Relaxed structures: P3121 GeO2(10-10) on Fdd2 PdF4(100)

2 cells of GeO2(10-10) on 2 of PdF4(100), with [0001] along [01-1]; the film is strained by −1.6% and −3.8% in the plane and +2.6% along its normal. The learned potential PET-MAD placed the film on the substrate, for up to three pairs of terminations. DFT then relaxed up to 6 Å on each side of the interface, with the rest of the substrate held and the rest of the film rigid, and the same atoms of each slab alone.

The strained slab of P3121 GeO2(10-10) alone (30 Ge and 60 O atoms), relaxed in r2SCAN+rVV10:
90
Lattice="5.4834 0 0 -0.2075 9.6143 0 0 0 35.84" pbc="T T F"
O 4.549 1.347 6.944
O 0.918 3.943 6.897
O 3.748 4.147 6.888
O 1.81 9.196 6.971
Ge 4.999 3.026 7.404
O 2.194 6.316 7.563
Ge 3.025 0.854 7.736
Ge 2.312 4.471 7.828
Ge 1.746 7.86 8.127
O 2.281 2.188 8.43
O 0.216 7.704 8.998
O 3.146 8.932 8.997
O 5.103 2.892 9.141
O 2.744 4.666 9.552
Ge 4.57 8.534 10.061
Ge 4.238 3.972 10.156
O 0.175 0.344 10.511
O -0.078 5.235 10.521
O 3.72 7.802 11.414
O 3.872 3.034 11.571
O 1.067 2.59 11.892
O 0.974 7.379 11.876
Ge 0.657 0.919 12.08
Ge 0.551 5.688 12.067
Ge 2.492 3.335 12.562
Ge 2.389 8.142 12.562
O 2.101 0.18 12.785
O 1.998 4.987 12.785
O 4.8 0.65 13.155
O 4.696 5.457 13.155
O 2.969 2.718 14.115
O 2.865 7.525 14.115
Ge 4.326 1.685 14.477
Ge 4.222 6.492 14.477
O 0.205 2.706 14.868
O 0.101 7.513 14.868
O 3.865 0.691 15.826
O 3.762 5.498 15.826
O 1.141 0.162 16.243
O 1.038 4.969 16.243
Ge 0.62 3.297 16.451
Ge 0.517 8.105 16.451
Ge 2.544 0.932 16.94
Ge 2.441 5.739 16.94
O 2.049 2.583 17.163
O 1.946 7.391 17.163
O 4.748 3.053 17.533
O 4.644 7.861 17.533
O 3.021 0.314 18.493
O 2.917 5.121 18.493
Ge 4.274 4.088 18.855
Ge 4.17 8.896 18.855
O 0.257 0.302 19.246
O 0.153 5.109 19.246
O 3.813 3.095 20.204
O 3.71 7.902 20.204
O 1.09 2.566 20.621
O 0.986 7.373 20.621
Ge 0.672 0.894 20.829
Ge 0.569 5.701 20.829
Ge 2.492 3.335 21.318
Ge 2.389 8.142 21.318
O 2.101 0.18 21.541
O 1.998 4.987 21.541
O 4.8 0.65 21.911
O 4.696 5.457 21.911
O 2.974 2.716 22.868
O 2.87 7.523 22.868
Ge 4.299 1.65 23.243
Ge 4.196 6.457 23.243
O 0.183 2.636 23.72
O 0.079 7.443 23.72
O 3.816 0.566 24.519
O 3.712 5.374 24.519
O 1.078 0.094 25.301
Ge 0.645 3.182 25.3
O 0.974 4.901 25.301
Ge 0.541 7.99 25.3
Ge 2.605 0.831 25.745
Ge 2.501 5.639 25.745
O 2.142 2.504 25.875
O 2.038 7.311 25.875
O 4.812 2.977 26.444
O 4.708 7.784 26.444
O 3.216 0.281 27.276
O 3.112 5.088 27.276
Ge 4.56 4.218 27.674
Ge 4.456 9.026 27.674
O 0.03 4.5 28.951
O -0.074 9.307 28.951

The interface (80 F, 30 Ge, 60 O and 20 Pd atoms), relaxed in r2SCAN+rVV10:
190
Lattice="5.4834 0 0 -0.2075 9.6143 0 0 0 60.48" pbc="T T F"
F 3.426 1.442 7.764
F 0.581 6.25 7.764
F 4.721 3.71 8.106
F 1.876 8.517 8.106
Pd 4.273 2.283 9.172
Pd 1.428 7.09 9.172
F 2.721 3.004 9.844
F -0.124 7.811 9.844
F 4.053 0.612 10.269
F 1.208 5.419 10.269
F 1.327 0.597 10.428
F 3.965 5.405 10.428
F 5.388 3.046 10.622
F 2.543 7.854 10.622
Pd 2.699 0.014 11.521
Pd 5.337 4.822 11.521
F 2.749 1.612 12.449
F -0.097 6.419 12.449
F 1.337 4.039 12.629
F 3.975 8.846 12.629
F 0.018 1.573 12.781
F 4.069 4.036 12.77
F 2.656 6.38 12.781
F 1.224 8.843 12.77
Pd 5.441 0.071 13.842
Pd 2.596 4.879 13.842
F 4.078 0.738 14.904
F 2.622 3.173 14.903
F 1.232 5.545 14.904
F 5.26 7.98 14.903
F 1.303 0.769 15.057
F 5.397 3.142 15.056
F 3.941 5.576 15.057
F 2.551 7.949 15.056
Pd 1.277 2.475 16.117
Pd 3.915 7.282 16.117
F 2.759 1.631 17.178
F 1.348 3.991 17.179
F -0.086 6.439 17.178
F 3.986 8.798 17.179
F 0.018 1.631 17.332
F 4.09 3.991 17.331
F 2.656 6.439 17.332
F 1.244 8.798 17.331
Pd 4.018 2.475 18.392
Pd 1.173 7.282 18.392
F 4.045 0.769 19.453
F 2.655 3.142 19.454
F 1.199 5.576 19.453
F 5.293 7.949 19.454
F 1.336 0.738 19.606
F 5.364 3.173 19.607
F 3.974 5.545 19.606
F 2.518 7.98 19.607
Pd 2.699 0.071 20.667
Pd 5.337 4.879 20.667
F 2.771 1.587 21.729
F 1.337 4.035 21.728
F -0.075 6.394 21.729
F 3.975 8.842 21.728
F 0.029 1.587 21.881
F 4.078 4.035 21.882
F 2.667 6.394 21.881
F 1.233 8.842 21.882
Pd 5.441 0.071 22.942
Pd 2.596 4.879 22.942
F 4.078 0.738 24.004
F 2.622 3.173 24.003
F 1.232 5.545 24.004
F 5.26 7.98 24.003
F 1.303 0.769 24.157
F 5.397 3.142 24.155
F 3.941 5.576 24.157
F 2.551 7.949 24.155
Pd 1.274 2.482 25.195
Pd 3.909 7.286 25.241
F 2.77 1.65 26.206
F 1.313 4.001 26.24
F -0.049 6.505 26.348
F 4.005 8.798 26.285
F 0.013 1.663 26.402
F 4.046 4.076 26.385
F 2.631 6.477 26.48
F 1.311 8.793 26.632
Pd 3.995 2.542 27.404
Pd 1.167 7.281 27.673
F 4.058 0.705 28.238
F 2.638 3.28 28.418
F 4.007 5.861 28.542
F 5.23 3.326 28.658
F -0.141 8.03 28.725
F 1.494 0.939 28.94
F 1.074 5.579 28.928
F 2.429 7.987 29.009
Pd 3.033 0.209 29.761
Pd 4.968 4.92 29.856
F 3.615 1.85 30.442
O 4.363 9.019 30.733
F 3.292 4.486 30.917
F 5.05 6.349 31.065
O 0.171 3.678 31.322
F 2.012 9.406 31.546
Ge 3.623 8.678 32.237
Ge 4.196 3.628 32.261
O 3.037 2.449 32.792
O 2.898 7.208 32.776
O 4.413 9.513 33.556
O 4.436 4.64 33.687
O 1.943 0.298 34.192
O 1.806 5.075 34.173
Ge 2.343 2.002 34.318
Ge 2.22 6.754 34.312
O 0.766 2.669 34.7
Ge 0.318 4.365 34.734
O 0.666 7.484 34.691
Ge 0.225 9.171 34.682
O 3.516 2.254 35.583
O 3.407 7.037 35.561
O 5.406 0.095 36.255
O 5.337 4.918 36.316
Ge 4.057 1.089 36.761
Ge 3.956 5.896 36.763
O 2.728 0.038 37.172
O 2.628 4.842 37.171
O 4.562 2.041 38.123
O 4.458 6.848 38.123
O 1.802 2.57 38.539
O 1.699 7.378 38.539
Ge 2.22 4.242 38.748
Ge 2.116 9.049 38.748
Ge 0.4 1.801 39.237
Ge 0.296 6.608 39.237
O 0.894 0.149 39.46
O 0.791 4.956 39.46
O 3.576 4.486 39.829
O 3.472 9.293 39.829
O 5.407 2.418 40.789
O 5.303 7.225 40.789
Ge 4.05 3.451 41.152
Ge 3.946 8.258 41.152
O 2.687 2.43 41.542
O 2.583 7.237 41.542
O 4.51 4.445 42.501
O 4.406 9.252 42.501
O 1.854 0.167 42.917
O 1.75 4.974 42.917
Ge 2.272 1.838 43.125
Ge 2.168 6.646 43.125
Ge 0.348 4.204 43.615
Ge 0.244 9.011 43.615
O 0.843 2.553 43.838
O 0.739 7.36 43.838
O 3.627 2.083 44.207
O 3.524 6.89 44.207
O 5.459 0.015 45.167
O 5.355 4.822 45.167
Ge 4.101 1.047 45.529
Ge 3.998 5.855 45.529
O 2.739 0.027 45.92
O 2.635 4.834 45.92
O 4.562 2.041 46.879
O 4.458 6.848 46.879
O 1.802 2.57 47.295
O 1.699 7.378 47.295
Ge 2.22 4.242 47.503
Ge 2.116 9.049 47.503
Ge 0.378 1.818 47.974
Ge 0.274 6.626 47.974
O 0.864 0.161 48.162
O 0.76 4.968 48.162
O 3.495 4.558 48.692
O 3.391 9.365 48.692
O 5.194 2.377 49.466
O 5.09 7.184 49.466
Ge 4.033 3.557 50.066
Ge 3.93 8.364 50.066
O 2.182 2.946 50.298
O 2.079 7.753 50.298
O 5.167 4.773 50.803
O 5.063 9.58 50.803
Ge 1.052 3.947 51.408
Ge 0.949 8.754 51.408
Ge 2.608 1.947 51.849
O 4.149 2.678 51.788
Ge 2.505 6.754 51.849
O 4.046 7.486 51.788
O 2.462 0.245 51.855
O 2.358 5.052 51.855
O 1.261 2.725 52.688
O 1.157 7.532 52.688

The strained slab of P3121 GeO2(10-10) alone (30 Ge and 60 O atoms), relaxed in r2SCAN+rVV10:
90
Lattice="5.4834 0 0 -0.2075 9.6143 0 0 0 35.84" pbc="T T F"
O 3.64 4.722 7.062
O 2.88 0.166 7.318
Ge 3.585 4.025 8.515
Ge 3.131 9.017 8.667
O 2.74 2.589 9.033
O 2.783 7.354 9.103
O 4.44 9.582 9.728
O 4.444 4.627 9.932
O 1.922 0.253 10.351
O 1.756 5.057 10.358
Ge 2.276 1.981 10.578
Ge 2.145 6.749 10.586
Ge 0.158 9.136 10.882
Ge 0.288 4.304 10.982
O 0.597 7.458 11.015
O 0.741 2.623 11.117
O 3.511 2.206 11.782
O 3.346 7.016 11.824
O 5.421 0.093 12.473
O 5.343 4.926 12.549
Ge 4.07 1.077 12.988
Ge 3.952 5.886 12.999
O 2.738 0.028 13.405
O 2.638 4.811 13.4
O 4.561 2.03 14.355
O 4.458 6.838 14.355
O 1.802 2.56 14.772
O 1.698 7.367 14.772
Ge 2.219 4.231 14.98
Ge 2.115 9.039 14.98
Ge 0.399 1.79 15.469
Ge 0.295 6.597 15.469
O 0.894 0.138 15.692
O 0.79 4.946 15.692
O 3.575 4.475 16.062
O 3.471 9.283 16.062
O 5.406 2.407 17.022
O 5.302 7.215 17.022
Ge 4.049 3.44 17.384
Ge 3.945 8.248 17.384
O 2.686 2.419 17.775
O 2.583 7.227 17.775
O 4.51 4.434 18.733
O 4.406 9.241 18.733
O 1.854 0.156 19.15
O 1.75 4.963 19.15
Ge 2.271 1.828 19.358
Ge 2.167 6.635 19.358
Ge 0.347 4.194 19.847
Ge 0.243 9.001 19.847
O 0.842 2.542 20.07
O 0.738 7.349 20.07
O 3.627 2.072 20.44
O 3.523 6.879 20.44
O 5.458 0.004 21.4
O 5.354 4.811 21.4
Ge 4.101 1.037 21.762
Ge 3.997 5.844 21.762
O 2.738 0.016 22.153
O 2.635 4.823 22.153
O 4.561 2.03 23.111
O 4.458 6.838 23.111
O 1.802 2.56 23.528
O 1.698 7.367 23.528
Ge 2.219 4.231 23.736
Ge 2.115 9.039 23.736
Ge 0.378 1.808 24.206
Ge 0.274 6.615 24.206
O 0.863 0.15 24.394
O 0.759 4.958 24.394
O 3.494 4.547 24.924
O 3.39 9.354 24.924
O 5.194 2.366 25.698
O 5.09 7.174 25.698
Ge 4.033 3.546 26.299
Ge 3.929 8.353 26.299
O 2.182 2.935 26.531
O 2.078 7.742 26.531
O 5.166 4.762 27.035
O 5.062 9.569 27.035
Ge 1.052 3.937 27.64
Ge 0.948 8.744 27.64
O 4.149 2.668 28.02
O 4.045 7.475 28.02
O 2.461 0.234 28.088
Ge 2.608 1.936 28.081
O 2.358 5.042 28.088
Ge 2.504 6.744 28.081
O 1.26 2.714 28.92
O 1.156 7.521 28.92
